Relaxed structures from a DFT study of Ag on S's site in free-standing monolayer 2H-MoS2

They can include metastable forms and reference structures, such as a clean host or a free molecule. Learned potentials proposed many of the starting structures, and made any amorphous part.

A slab (AgMo36S71, charge -1, net moment 2 μB), relaxed in rev-vdW-DF2:
108
Lattice="19.0201 0 0 -9.5101 16.4719 0 0 0 19" pbc="T T F"
S 0 1.83 7.7
S 3.191 1.825 7.679
S 6.346 1.829 7.721
S 9.51 1.83 7.731
S 12.675 1.829 7.721
S 15.831 1.825 7.68
S -1.591 4.596 7.68
S 1.59 4.596 7.68
S 4.758 4.577 7.722
S 7.926 4.575 7.733
S 11.094 4.575 7.733
S 14.263 4.577 7.722
S -3.172 7.326 7.721
S 0 7.331 7.714
S 3.172 7.326 7.721
S 6.34 7.322 7.733
S 9.51 7.321 7.737
S 12.68 7.322 7.733
S -4.755 10.066 7.731
S -1.585 10.07 7.725
S 1.585 10.07 7.725
S 4.755 10.066 7.731
S 7.924 10.066 7.733
S 11.096 10.066 7.733
S -6.336 12.806 7.721
S -3.166 12.809 7.725
S 0 12.811 7.726
S 3.166 12.809 7.724
S 6.336 12.807 7.721
S 9.51 12.809 7.722
S -7.911 15.542 7.68
S 7.909 15.541 7.679
S -4.746 15.552 7.714
S -1.581 15.555 7.725
S 1.581 15.555 7.725
S 4.746 15.551 7.714
Mo 1.609 2.758 9.212
Mo 17.413 2.759 9.213
Mo 9.508 16.445 9.211
Mo 3.166 0.003 9.265
Mo 15.854 0.002 9.265
Mo 4.752 2.739 9.278
Mo 7.924 2.742 9.297
Mo 11.097 2.743 9.297
Mo 14.269 2.739 9.278
Mo -3.163 5.491 9.279
Mo -0.001 5.486 9.265
Mo 3.163 5.491 9.278
Mo 6.337 5.489 9.296
Mo 9.51 5.489 9.302
Mo 12.683 5.489 9.296
Mo -4.752 8.236 9.298
Mo -1.584 8.239 9.288
Mo 1.584 8.239 9.288
Mo 4.752 8.236 9.297
Mo 7.924 8.237 9.302
Mo 11.097 8.237 9.302
Mo -6.338 10.984 9.298
Mo -3.168 10.982 9.295
Mo 0 10.982 9.294
Mo 3.168 10.983 9.295
Mo 6.338 10.984 9.297
Mo 9.51 10.984 9.296
Mo -7.921 13.733 9.278
Mo -4.752 13.726 9.288
Mo -1.584 13.726 9.294
Mo 1.584 13.726 9.293
Mo 4.752 13.726 9.287
Mo 7.921 13.733 9.278
Mo -3.168 16.47 9.287
Mo 0 16.469 9.295
Mo 3.168 16.469 9.287
S 3.125 1.827 10.831
S 15.895 1.826 10.831
S -1.559 4.538 10.831
S 1.559 4.538 10.83
S 4.741 4.568 10.849
S 14.279 4.568 10.849
S 0 7.309 10.844
S 9.51 12.828 10.849
S -7.945 15.599 10.83
S -4.765 15.563 10.843
S 4.765 15.562 10.843
S 7.943 15.597 10.831
S 6.328 1.826 10.857
S 9.511 1.827 10.864
S 12.692 1.826 10.857
S 7.92 4.572 10.865
S 11.1 4.572 10.865
S -3.16 7.313 10.857
S 3.16 7.312 10.857
S 6.335 7.318 10.865
S 9.51 7.321 10.869
S 12.685 7.318 10.866
S -4.752 10.068 10.864
S -1.583 10.064 10.861
S 1.584 10.064 10.861
S 4.753 10.068 10.864
S 7.925 10.072 10.865
S 11.095 10.072 10.866
S -6.342 12.824 10.857
S -3.171 12.814 10.861
S 0 12.811 10.861
S 3.171 12.814 10.861
S 6.342 12.824 10.857
S -1.588 15.556 10.861
S 1.588 15.556 10.861
Ag 0.003 1.829 11.321

A slab (AgMo36S71, charge -2, net moment 1 μB), relaxed in rev-vdW-DF2:
108
Lattice="19.0201 0 0 -9.5101 16.4719 0 0 0 19" pbc="T T F"
S 0.004 1.831 7.727
S 3.205 1.823 7.699
S 6.354 1.829 7.739
S 12.674 1.824 7.744
S 15.819 1.811 7.696
S -1.575 4.583 7.714
S 1.599 4.618 7.694
S 4.768 4.584 7.736
S -3.167 7.318 7.75
S 0.001 7.336 7.731
S 3.177 7.337 7.738
S -1.589 10.07 7.75
S 1.581 10.073 7.744
S -6.341 12.814 7.748
S -0.007 12.809 7.747
S 3.156 12.805 7.742
S 6.329 12.805 7.741
S 9.508 12.815 7.748
S 4.727 15.541 7.723
S 7.889 15.53 7.692
S -7.916 15.56 7.715
S -4.746 15.552 7.733
S -1.583 15.552 7.746
S 1.573 15.55 7.743
S 9.513 1.829 7.752
S 7.935 4.577 7.754
S 11.102 4.574 7.759
S 14.272 4.57 7.752
S 6.346 7.328 7.754
S 9.517 7.323 7.762
S 12.686 7.319 7.763
S -4.755 10.066 7.759
S 4.754 10.069 7.751
S 7.927 10.07 7.757
S 11.098 10.069 7.762
S -3.17 12.809 7.75
Mo 17.395 2.717 9.239
Mo 1.636 2.787 9.209
Mo 9.453 16.441 9.232
Mo 3.181 0.013 9.289
Mo 4.763 2.741 9.291
Mo 7.929 2.743 9.318
Mo 11.098 2.739 9.32
Mo 14.269 2.726 9.303
Mo -3.152 5.481 9.306
Mo 0.021 5.499 9.287
Mo 3.17 5.504 9.291
Mo 6.345 5.494 9.312
Mo 9.517 5.489 9.326
Mo 12.691 5.484 9.322
Mo -4.747 8.234 9.325
Mo -1.579 8.24 9.312
Mo 1.583 8.244 9.306
Mo 4.755 8.242 9.317
Mo 7.928 8.241 9.325
Mo 11.101 8.238 9.329
Mo -6.338 10.988 9.324
Mo -3.168 10.983 9.321
Mo -0.003 10.983 9.315
Mo 3.164 10.983 9.315
Mo 6.335 10.985 9.319
Mo 9.509 10.99 9.32
Mo -7.926 13.743 9.303
Mo -4.751 13.731 9.312
Mo -1.587 13.725 9.316
Mo 1.577 13.723 9.313
Mo 4.739 13.722 9.305
Mo 7.907 13.734 9.3
Mo -3.167 16.467 9.308
Mo -0.002 16.467 9.316
Mo 3.159 16.46 9.306
Mo 6.32 16.455 9.281
S 3.128 1.844 10.844
S -1.541 4.517 10.844
S 1.574 4.543 10.849
S -7.963 15.62 10.839
S 6.332 1.825 10.876
S 9.51 1.825 10.885
S 12.69 1.816 10.879
S 15.888 1.798 10.864
S 4.746 4.572 10.859
S 7.923 4.574 10.884
S 11.105 4.569 10.889
S 14.289 4.556 10.873
S -3.151 7.307 10.882
S 0.005 7.314 10.867
S 3.162 7.32 10.876
S 6.337 7.32 10.884
S 9.513 7.322 10.892
S 12.691 7.315 10.891
S -4.752 10.068 10.89
S -1.584 10.064 10.885
S 1.582 10.065 10.881
S 4.75 10.07 10.884
S 7.924 10.076 10.888
S 11.095 10.076 10.89
S -6.345 12.834 10.881
S -3.173 12.815 10.885
S -0.004 12.81 10.883
S 3.163 12.811 10.881
S 6.331 12.824 10.878
S 9.504 12.838 10.87
S -4.763 15.566 10.868
S -1.59 15.557 10.882
S 1.581 15.552 10.881
S 4.749 15.552 10.864
S 7.914 15.597 10.865
Ag 0.028 1.838 11.308
